Relaxed structures: Ru(0001) on Li2O(111) (antifluorite structure)

The metal film is strained to fit the substrate, and the learned potential PET-MAD placed it. DFT then relaxed the substrate's upper half and the film's two nearest planes, with the rest of the film rigid.

The substrate's slab alone (72 Li and 36 O atoms), relaxed in r2SCAN+rVV10:
108
Lattice="9.6773 0 0 4.8386 8.3807 0 0 0 29.3316" pbc="T T F"
Li 3.221 1.859 5.5
Li 6.447 1.859 5.5
Li 9.672 1.859 5.5
Li 4.834 4.652 5.5
Li 8.059 4.652 5.5
Li 11.285 4.652 5.5
Li 6.447 7.446 5.5
Li 9.672 7.446 5.5
Li 12.898 7.446 5.5
O 1.609 0.928 6.133
O 4.835 0.928 6.133
O 8.061 0.928 6.133
O 3.222 3.721 6.133
O 6.448 3.721 6.133
O 9.674 3.721 6.133
O 4.835 6.515 6.133
O 8.061 6.515 6.133
O 11.287 6.515 6.133
Li 4.834 2.791 6.797
Li 8.06 2.791 6.797
Li 11.285 2.791 6.797
Li 6.447 5.585 6.797
Li 9.673 5.585 6.797
Li 12.898 5.585 6.797
Li 8.06 8.379 6.797
Li 11.285 8.379 6.797
Li 14.511 8.379 6.797
Li 1.613 0.929 8.118
Li 4.839 0.929 8.118
Li 8.064 0.929 8.118
Li 3.226 3.723 8.118
Li 6.451 3.723 8.118
Li 9.677 3.723 8.118
Li 4.839 6.516 8.118
Li 8.064 6.516 8.118
Li 11.29 6.516 8.118
O 0.002 0 8.782
O 3.228 0 8.782
O 6.454 0 8.782
O 1.615 2.794 8.782
O 4.841 2.794 8.782
O 8.066 2.794 8.782
O 3.228 5.588 8.782
O 6.454 5.588 8.782
O 9.679 5.588 8.782
Li 3.226 1.862 9.442
Li 6.452 1.862 9.442
Li 9.677 1.862 9.442
Li 4.839 4.656 9.442
Li 8.064 4.656 9.442
Li 11.29 4.656 9.442
Li 6.452 7.45 9.442
Li 9.677 7.45 9.442
Li 12.903 7.45 9.442
Li 0 0 10.759
Li 3.226 0 10.759
Li 6.452 0 10.759
Li 1.613 2.794 10.759
Li 4.839 2.794 10.759
Li 8.064 2.794 10.759
Li 3.226 5.587 10.759
Li 6.452 5.587 10.759
Li 9.677 5.587 10.759
O 3.228 1.863 11.419
O 6.454 1.863 11.419
O 9.68 1.863 11.419
O 4.841 4.656 11.419
O 8.067 4.656 11.419
O 11.292 4.656 11.419
O 6.454 7.45 11.419
O 9.68 7.45 11.419
O 12.905 7.45 11.419
Li 1.614 0.934 12.083
Li 4.839 0.934 12.083
Li 8.065 0.934 12.083
Li 3.227 3.727 12.083
Li 6.452 3.727 12.083
Li 9.678 3.727 12.083
Li 4.84 6.521 12.083
Li 8.065 6.521 12.083
Li 11.291 6.521 12.083
Li 3.224 1.865 13.407
Li 6.449 1.865 13.407
Li 9.675 1.865 13.407
Li 4.836 4.658 13.407
Li 8.062 4.658 13.407
Li 11.288 4.658 13.407
Li 6.449 7.452 13.407
Li 9.675 7.452 13.407
Li 12.901 7.452 13.407
O 1.613 0.936 14.068
O 4.838 0.936 14.068
O 8.064 0.936 14.068
O 3.226 3.729 14.068
O 6.451 3.729 14.068
O 9.677 3.729 14.068
O 4.838 6.523 14.068
O 8.064 6.523 14.068
O 11.29 6.523 14.068
Li 3.226 0.003 14.705
Li 6.451 0.003 14.705
Li 9.677 0.003 14.705
Li 4.838 2.797 14.705
Li 8.064 2.797 14.705
Li 11.29 2.797 14.705
Li 6.451 5.59 14.705
Li 9.677 5.59 14.705
Li 12.903 5.59 14.705

The strained film alone (52 Ru atoms), relaxed in r2SCAN+rVV10:
52
Lattice="9.6773 0 0 4.8386 8.3807 0 0 0 29.3316" pbc="T T F"
Ru 4.197 0.079 17.065
Ru 6.803 0.724 17.065
Ru 9.408 1.368 17.065
Ru 2.336 2.013 17.065
Ru 4.942 2.658 17.065
Ru 7.547 3.302 17.065
Ru 10.153 3.947 17.065
Ru 3.081 4.592 17.065
Ru 5.686 5.236 17.065
Ru 8.292 5.881 17.065
Ru 10.897 6.526 17.065
Ru 13.502 7.17 17.065
Ru 6.431 7.815 17.065
Ru 2.709 0.508 19.121
Ru 5.314 1.153 19.121
Ru 7.92 1.798 19.121
Ru 10.525 2.442 19.121
Ru 3.453 3.087 19.121
Ru 6.059 3.732 19.121
Ru 8.664 4.376 19.121
Ru 11.269 5.021 19.121
Ru 4.198 5.666 19.121
Ru 6.803 6.311 19.121
Ru 9.408 6.955 19.121
Ru 12.014 7.6 19.121
Ru 4.942 8.245 19.121
Ru 4.198 0.079 21.254
Ru 6.804 0.724 21.254
Ru 9.409 1.368 21.254
Ru 2.337 2.013 21.254
Ru 4.943 2.658 21.254
Ru 7.548 3.302 21.254
Ru 10.154 3.947 21.254
Ru 3.082 4.592 21.254
Ru 5.687 5.236 21.254
Ru 8.293 5.881 21.254
Ru 10.898 6.526 21.254
Ru 13.504 7.17 21.254
Ru 6.432 7.815 21.254
Ru 2.71 0.509 23.382
Ru 5.315 1.154 23.382
Ru 7.921 1.798 23.382
Ru 10.526 2.443 23.382
Ru 3.454 3.088 23.382
Ru 6.06 3.732 23.382
Ru 8.665 4.377 23.382
Ru 11.27 5.022 23.382
Ru 4.198 5.666 23.382
Ru 6.804 6.311 23.382
Ru 9.409 6.956 23.382
Ru 12.015 7.6 23.382
Ru 4.943 8.245 23.382
